Relaxed surfaces of GeNi4O6 (Pmma)

Miller indices refer to the conventional cell with roughly a = 5.9 Å, b = 3.0 Å, c = 12.4 Å. A slab's termination, or an adsorbate's site, needn't be the most stable one. Unless it was free, the lattice is the bulk crystal's, which may come from another functional.

A (001) slab (2 Ge, 8 Ni and 12 O atoms), relaxed in r2SCAN+U:
22
Lattice="2.9795 0 0 0 5.8471 0 0 0 26.1264" pbc="T T F"
O 1.49 1.477 6.987
Ge 0 1.477 7.946
O 0 3.006 8.836
O 0 5.793 8.834
Ni 1.49 4.401 8.901
O 1.49 4.396 10.909
Ni 0 0.065 10.97
Ni 0 2.883 10.971
O 1.49 1.474 11.052
Ni 1.49 4.392 13.042
O 0 0.006 13.063
Ni 1.49 1.468 13.085
O 0 2.93 13.063
O 1.49 4.386 15.075
O 1.49 1.464 15.217
Ni 0 2.976 15.155
Ni 0 5.795 15.156
Ni 1.49 1.459 17.225
O 0 0.066 17.291
O 0 2.853 17.29
Ge 0 4.383 18.18
O 1.49 4.382 19.139

A (210) slab (10 Ge, 40 Ni and 60 O atoms), relaxed in r2SCAN+U:
110
Lattice="8.3485 0 0 -0.0088 12.4682 0 0 0 24.415" pbc="T T F"
Ge 8.006 11.672 6.967
O 1.372 12.357 7.858
O 0.062 10.217 8.017
O 4.142 10.329 7.988
O 6.335 12.369 8
Ni 6.262 1.999 8.143
O 8.245 2.201 8.052
O 4.344 2.313 8.095
Ni 4.171 4.146 8.122
O 6.134 4.24 8.127
O 2.189 4.348 8.087
O 4.279 6.118 8.073
Ni 6.226 6.155 8.117
O 8.176 6.182 8.054
Ni 2.122 6.288 8.105
O 6.219 8 8.059
Ni 8.272 8.239 8.076
O 2.11 8.299 8.064
Ni 4.208 8.321 8.137
Ni 2.117 10.388 8.116
Ni 0.121 4.149 8.158
Ge 5.253 11.312 8.915
Ge 0.961 1.165 8.978
Ni 4.125 1.97 10.044
O 4.125 12.297 10.003
O 2.074 1.976 10.073
Ni 2.024 4.106 10.113
O 8.312 4.239 10.148
O 2.031 6.224 10.125
Ni 8.292 6.253 10.147
O 4.125 8.203 10.129
Ni 6.173 8.335 10.104
O 8.285 8.378 10.117
O 2.014 10.395 10.118
O 6.238 10.419 10.092
Ni 8.287 10.487 10.069
O 8.268 0.181 10.157
O 6.188 2.083 10.17
O 4.12 4.081 10.179
Ni 6.248 4.136 10.208
Ni 4.129 6.189 10.16
O 6.21 6.23 10.157
Ni 2.066 8.316 10.165
Ge 3.121 11.315 11.113
Ge 7.239 1.164 11.212
O 8.22 10.424 12.131
O 6.147 0.16 12.243
Ni 2.004 1.947 12.208
O 4.037 2.007 12.177
O 2.007 4.032 12.21
Ni 8.241 4.125 12.194
O 6.185 4.254 12.228
Ni 2.002 6.187 12.194
O 4.09 6.23 12.208
O 8.264 6.23 12.208
Ni 6.178 6.274 12.222
O 1.995 8.206 12.187
Ni 4.054 8.348 12.163
Ni 8.288 8.336 12.221
O 6.173 8.429 12.205
O 4.143 10.454 12.238
Ni 6.177 10.513 12.207
O 2.034 12.3 12.173
O 8.309 2.036 12.284
Ni 4.127 4.113 12.253
Ge 0.942 11.297 13.204
Ge 5.059 1.146 13.303
Ni 1.932 8.324 14.207
O 4.06 8.38 14.237
O 1.992 10.378 14.246
O 1.942 2.042 14.323
Ni 8.242 1.974 14.346
O 6.166 2.066 14.297
Ni 2.007 4.125 14.311
Ni 6.114 4.144 14.251
O 8.244 4.083 14.299
O 4.056 4.258 14.287
O 1.97 6.231 14.259
O 6.149 6.237 14.291
Ni 8.237 6.208 14.268
Ni 4.051 6.272 14.256
O 8.217 8.222 14.268
Ni 6.156 8.355 14.303
O 6.107 10.485 14.342
O 8.261 12.28 14.258
O 4.055 0.164 14.413
Ni 4.056 10.491 14.371
Ge 7.219 11.296 15.438
Ge 2.927 1.149 15.501
Ni 6.063 2.073 16.299
Ni 3.973 4.14 16.278
Ni 8.257 4.222 16.339
Ni 6.059 6.173 16.31
Ni 1.955 6.306 16.299
O 3.902 6.343 16.343
O 5.992 8.112 16.329
O 2.047 8.221 16.289
Ni 4.01 8.315 16.293
Ni 8.06 8.311 16.257
O 3.836 10.148 16.32
Ni 1.918 10.461 16.273
O 1.845 0.091 16.415
O 4.038 2.131 16.427
O 8.118 2.244 16.399
O 6.07 4.162 16.351
O 1.961 4.461 16.357
O 0.005 6.279 16.361
O 8.284 10.26 16.363
O 6.808 0.103 16.558
Ge 0.174 0.789 17.449

A (210) slab (10 Ge, 40 Ni and 60 O atoms), relaxed in r2SCAN+U:
110
Lattice="8.3485 0 0 -0.0088 12.4682 0 0 0 26.5701" pbc="T T F"
O 1.551 0.513 6.567
Ge 1.715 0.757 8.172
O 3.397 0.097 8.928
O 0.105 0.066 9.089
O 6.207 2.095 9.057
O 2.095 2.223 9.107
Ni 1.937 4.227 9.134
O 2.004 6.26 9.128
O 8.096 8.525 9.15
Ni 4.174 2.11 9.157
O 4.158 4.12 9.158
Ni 6.284 4.156 9.194
O 8.282 4.342 9.159
Ni 4.117 6.169 9.16
O 6.211 6.238 9.154
Ni 8.271 6.301 9.159
O 4.154 8.155 9.163
Ni 6.101 8.203 9.186
Ni 2.144 8.273 9.209
O 2.022 10.242 9.15
Ni 0.12 10.442 9.217
Ge 7.344 1.174 9.977
Ge 3.025 11.303 10.089
O 6.209 0.135 11.055
O 4.186 10.525 11.143
Ni 2.005 1.997 11.155
O 4.066 2.035 11.164
O 8.316 2.015 11.183
O 2.004 4.07 11.205
Ni 4.124 4.148 11.235
Ni 8.23 4.137 11.166
O 6.178 4.232 11.223
Ni 1.988 6.209 11.207
O 4.083 6.244 11.225
Ni 6.164 6.246 11.217
O 8.241 6.265 11.215
O 1.976 8.237 11.216
Ni 4.038 8.343 11.184
Ni 8.266 8.339 11.244
O 6.144 8.506 11.208
O 8.187 10.441 11.207
O 1.968 12.273 11.25
Ni 6.19 10.524 11.309
Ge 5.172 1.126 12.141
Ge 0.914 11.306 12.295
O 4.109 0.154 13.243
O 1.944 2.035 13.223
Ni 6.118 4.124 13.238
O 6.202 1.99 13.258
Ni 8.243 1.96 13.263
O 8.233 4.014 13.289
Ni 2.009 4.139 13.305
O 4.066 4.222 13.284
O 1.964 6.229 13.284
O 6.139 6.229 13.284
Ni 8.227 6.202 13.281
Ni 4.05 6.256 13.286
O 8.211 8.235 13.283
Ni 1.92 8.319 13.263
Ni 6.159 8.333 13.33
O 4.044 8.443 13.279
O 1.985 10.423 13.345
Ni 4.034 10.498 13.305
O 6.075 10.467 13.309
O 8.169 12.303 13.324
Ge 3.015 1.151 14.273
Ge 7.105 11.332 14.427
O 1.961 0.185 15.318
Ni 6.087 1.934 15.258
Ni 4.011 4.119 15.323
O 8.194 6.213 15.343
O 6.099 8.226 15.345
Ni 8.153 8.309 15.333
O 8.091 1.932 15.424
O 4.09 2.017 15.36
O 6.133 3.952 15.359
Ni 8.239 4.115 15.384
O 1.952 4.22 15.352
Ni 1.941 6.249 15.36
O 4.036 6.193 15.352
Ni 6.113 6.211 15.351
Ni 4.047 8.321 15.402
O 1.924 8.388 15.363
O 3.962 10.443 15.384
O 8.212 10.423 15.404
Ni 1.923 10.46 15.412
O 6.068 12.323 15.513
Ge 0.904 1.154 16.479
Ge 4.933 11.284 16.591
Ni 3.809 2.016 17.351
O 1.906 2.216 17.417
O 4.181 3.933 17.418
Ni 1.784 4.185 17.359
Ni 6.176 4.255 17.382
O 8.124 4.303 17.405
O 1.925 6.198 17.44
Ni 4.006 6.156 17.408
O 6.066 6.219 17.413
Ni 8.16 6.289 17.408
O 3.996 8.115 17.408
Ni 1.992 8.23 17.434
Ni 5.993 8.302 17.373
O 8.119 8.338 17.41
Ni 8.103 10.348 17.41
O 1.833 10.234 17.461
O 6.07 10.363 17.511
O 3.824 12.391 17.479
O 0.532 12.361 17.64
Ge 2.214 11.701 18.396
O 2.379 11.945 20.001

A (013) slab (10 Ge, 40 Ni and 60 O atoms), relaxed in r2SCAN+U:
110
Lattice="5.8471 0 0 -0.0126 15.3411 0 0 0 29.5595" pbc="T T F"
O 3.043 7.259 7.492
O 5.731 7.262 7.493
O 1.463 4.913 7.755
O 1.468 9.812 7.849
Ge 1.463 6.712 7.88
Ni 4.388 6.277 8.607
Ni 0.039 8.863 8.761
Ni 2.893 8.858 8.758
Ni 1.454 11.281 9.013
Ge 1.464 4.442 9.44
O 1.462 7.545 9.675
O 3.024 5.164 9.915
O 5.75 5.162 9.914
O 4.385 7.806 9.914
O 1.464 2.749 9.973
O 2.876 10.349 10.128
O 0.041 10.351 10.129
O 1.449 12.873 10.235
Ni 4.388 4.32 11.12
Ni 0.028 6.859 11.119
Ni 2.896 6.861 11.122
Ni 4.383 9.454 11.187
Ni 1.462 9.476 11.275
Ni 0.002 11.944 11.336
Ni 2.896 11.939 11.332
Ni 1.448 14.485 11.299
Ge 1.463 2.667 11.747
O 4.383 0.796 12.306
O 2.956 3.411 12.285
O 5.816 3.41 12.285
O 4.384 5.965 12.306
O 1.462 0.957 12.361
O 1.461 6.077 12.359
O 0.012 8.544 12.367
O 2.903 8.543 12.366
O 4.374 11.074 12.397
O 0.001 13.693 12.408
O 2.897 13.689 12.404
O 1.45 11.172 12.563
Ge 4.371 14.557 12.89
Ni 4.385 2.437 13.417
Ni 0.051 5.112 13.527
Ni 2.872 5.112 13.526
Ni 1.457 7.693 13.606
Ni 4.38 7.652 13.567
Ni 2.959 10.229 13.678
Ni 5.789 10.228 13.678
Ni 1.45 12.882 13.712
Ge 1.462 0.932 14.193
O 2.954 1.664 14.708
O 5.817 1.664 14.708
O 4.385 4.182 14.666
O 4.372 14.34 14.72
O 1.462 4.33 14.789
O -0.005 6.803 14.78
O 2.918 6.803 14.78
O 4.374 9.277 14.772
O 1.452 14.608 14.841
O 1.451 9.425 14.894
O 0.019 11.943 14.853
O 2.883 11.942 14.853
Ge 4.374 12.675 15.368
Ni 4.386 0.724 15.85
Ni 0.047 3.379 15.883
Ni 2.877 3.377 15.882
Ni 4.379 5.914 15.955
Ni 1.456 5.954 15.994
Ni 2.964 8.494 16.034
Ni 5.785 8.494 16.034
Ni 1.452 11.169 16.144
Ge 1.452 14.391 16.671
O 4.386 2.434 16.998
O 1.462 2.532 17.164
O 2.933 5.063 17.195
O 5.824 5.063 17.194
O 4.375 7.53 17.202
O 4.374 12.649 17.2
O 2.926 15.259 17.157
O 5.822 15.255 17.153
O 1.452 7.641 17.255
O 0.02 10.197 17.276
O 2.88 10.196 17.276
O 1.453 12.811 17.255
Ge 4.373 10.939 17.814
Ni 2.94 1.668 18.229
Ni 5.834 1.663 18.225
Ni 4.374 4.131 18.285
Ni 4.375 14.463 18.262
Ni 1.453 4.153 18.374
Ni 2.94 6.745 18.439
Ni 5.808 6.747 18.442
Ni 1.448 9.287 18.441
O 4.386 0.734 19.326
O 2.96 3.258 19.433
O 5.795 3.256 19.432
O 1.451 5.801 19.646
O 0.087 8.445 19.647
O 2.812 8.443 19.646
O 4.372 10.858 19.588
O 4.375 6.062 19.886
Ge 4.372 9.165 20.122
Ni 4.381 2.326 20.548
Ni 2.943 4.749 20.803
Ni 5.797 4.744 20.8
Ni 1.448 7.329 20.954
O 4.368 3.795 21.712
Ge 4.373 6.895 21.682
O 4.373 8.694 21.806
O 0.105 6.345 22.068
O 2.794 6.348 22.068

A (012) slab (8 Ge, 32 Ni and 48 O atoms), relaxed in r2SCAN+U:
88
Lattice="5.8471 0 0 -0.0126 13.819 0 0 0 26.4663" pbc="T T F"
O 1.467 7.372 7.216
O 3.04 4.78 7.311
O 5.732 4.783 7.31
Ge 1.462 4.309 7.79
O 1.462 2.5 7.956
Ni 1.454 9.02 8.109
Ni 0.04 6.592 8.278
Ni 2.891 6.586 8.276
Ni 4.387 4.011 8.582
O 1.449 10.803 9.041
O 1.461 5.467 9.404
O 0.04 8.3 9.369
O 2.875 8.298 9.368
O 4.384 5.755 9.589
Ge 1.462 2.355 9.701
Ni 1.448 12.577 9.808
O 2.992 3.173 10.054
O 5.778 3.172 10.053
Ni 0.003 10.078 10.285
Ni 2.895 10.072 10.282
O 4.382 0.567 10.51
O 1.461 0.749 10.542
Ni 1.462 7.634 10.648
Ni 4.382 7.599 10.562
Ni 0.022 5.027 10.943
Ni 2.901 5.029 10.945
O 0 11.991 11.035
O 2.898 11.987 11.031
Ni 4.384 2.388 11.304
Ge 4.371 12.931 11.354
O 4.374 9.403 11.482
O 1.45 9.53 11.629
O 0.011 6.91 11.886
O 2.904 6.91 11.886
O 4.385 4.352 12.257
O 1.462 4.489 12.31
Ge 1.461 1.03 12.356
Ni 1.45 11.416 12.46
O 2.953 1.848 12.724
O 5.817 1.848 12.724
Ni 2.962 8.794 12.889
Ni 5.786 8.792 12.889
Ni 4.38 6.243 13.214
O 4.372 13.036 13.196
Ni 1.456 6.292 13.253
O 1.451 13.318 13.272
Ni 0.05 3.743 13.578
Ni 2.874 3.741 13.578
O 0.019 10.687 13.744
O 2.883 10.687 13.743
Ni 4.386 1.119 14.007
Ge 4.375 11.505 14.112
O 4.374 8.047 14.157
O 1.451 8.183 14.21
O 2.932 5.626 14.581
O 5.825 5.625 14.581
O 4.386 3.005 14.839
O 1.462 3.132 14.986
Ge 1.452 13.423 15.113
Ni 1.452 10.147 15.163
O 2.938 0.548 15.436
O 5.836 0.544 15.433
Ni 2.935 7.507 15.522
Ni 5.814 7.508 15.524
Ni 4.374 4.901 15.819
Ni 1.454 4.936 15.905
O 4.375 11.787 15.925
O 1.454 11.968 15.957
Ni 2.941 2.463 16.185
Ni 5.833 2.457 16.183
O 0.058 9.364 16.414
O 2.844 9.362 16.413
Ni 4.375 13.778 16.659
Ge 4.374 10.18 16.767
O 1.452 6.78 16.878
O 2.961 4.237 17.099
O 5.796 4.235 17.099
O 4.375 7.069 17.063
O 4.387 1.733 17.426
Ni 1.449 8.525 17.885
Ni 2.945 5.949 18.191
Ni 5.795 5.943 18.189
Ni 4.382 3.515 18.358
O 4.374 10.035 18.511
Ge 4.374 8.227 18.678
O 0.104 7.752 19.157
O 2.796 7.755 19.157
O 4.368 5.163 19.251

A (111) slab (8 Ge, 32 Ni and 48 O atoms, net moment 2 μB), relaxed in r2SCAN+U with the first 34 atoms held:
88
Lattice="6.5624 0 0 1.3415 12.7488 0 0 0 24.5853" pbc="T T F"
Ni 5.936 2.372 10.42
O 3.321 8.923 10.456
O 1.347 6.651 10.652
O 5.935 4.38 10.848
Ni 3.321 10.931 10.884
O 4.002 2.261 11.099
Ni 1.301 8.694 11.064
Ge 6.602 11.737 11.056
O 1.979 0.296 11.335
Ni 5.931 6.487 11.296
Ni 3.917 4.34 11.498
O 1.387 10.756 11.549
O 5.925 8.479 11.718
O 3.952 6.374 11.95
O 1.978 4.27 12.182
O 6.517 1.993 12.352
Ni 3.987 8.409 12.403
Ni 1.973 6.262 12.605
O 5.925 12.453 12.566
Ge 1.302 1.012 12.845
Ni 6.603 4.055 12.837
O 3.902 10.488 12.802
Ni 4.583 1.818 13.016
O 1.969 8.369 13.052
O 6.557 6.097 13.248
O 4.583 3.826 13.445
Ni 1.968 10.377 13.48
O 2.65 1.707 13.695
Ni 6.51 8.14 13.66
Ge 5.249 11.183 13.652
Ni 4.578 5.933 13.892
O 1.968 12.491 13.931
Ni 2.564 3.786 14.094
O 6.597 10.202 14.145
O 4.391 5.54 7.157
O 2.662 3.307 7.324
O 0.633 0.968 7.442
Ge 4.01 2.156 7.543
Ni 4.469 7.435 7.553
O 6.627 11.512 7.663
Ni 2.692 5.189 7.765
Ni 0.793 2.822 7.897
O 4.441 9.332 7.948
O 2.533 7.086 8.146
Ni 4.808 11.349 8.265
Ge 1.372 12.392 8.34
O 0.824 5.074 8.354
O 5.364 2.909 8.457
Ni 2.575 9.318 8.57
O 3.35 0.866 8.716
Ni 5.265 4.888 8.841
Ni 0.744 6.988 8.762
O 2.751 11.314 8.859
O 7.296 8.801 9.12
O 5.443 6.928 9.279
O 3.352 4.893 9.645
O 1.33 2.589 9.827
Ni 5.339 8.986 9.769
O 5.94 0.255 10.017
Ni 3.306 6.834 10.068
Ge 2.675 1.53 10.21
O 5.255 10.984 10.228
Ni 1.397 4.577 10.278
O 4.592 7.904 14.282
O 2.579 5.828 14.527
O 0.593 3.725 14.787
Ni 2.654 7.892 14.984
O 5.168 1.453 15.063
O 4.578 11.912 15.144
Ni 7.156 5.68 15.229
Ni 5.219 3.498 15.343
O 2.553 9.876 15.427
Ge 6.525 0.375 15.559
Ni 3.181 1.223 15.566
O 5.205 5.516 15.794
O 7.137 7.82 15.826
O 3.289 3.252 15.972
Ni 7.116 9.969 16.069
Ni 5.102 7.63 16.213
O 1.288 1.304 16.277
Ni 3.318 5.316 16.398
Ge 3.875 10.665 16.369
Ni 1.38 3.254 16.538
O 7.345 11.838 16.539
O 5.24 9.592 16.666
O 3.266 7.29 16.845
O 1.432 5.131 17.091
Ni 1.475 7.002 17.336
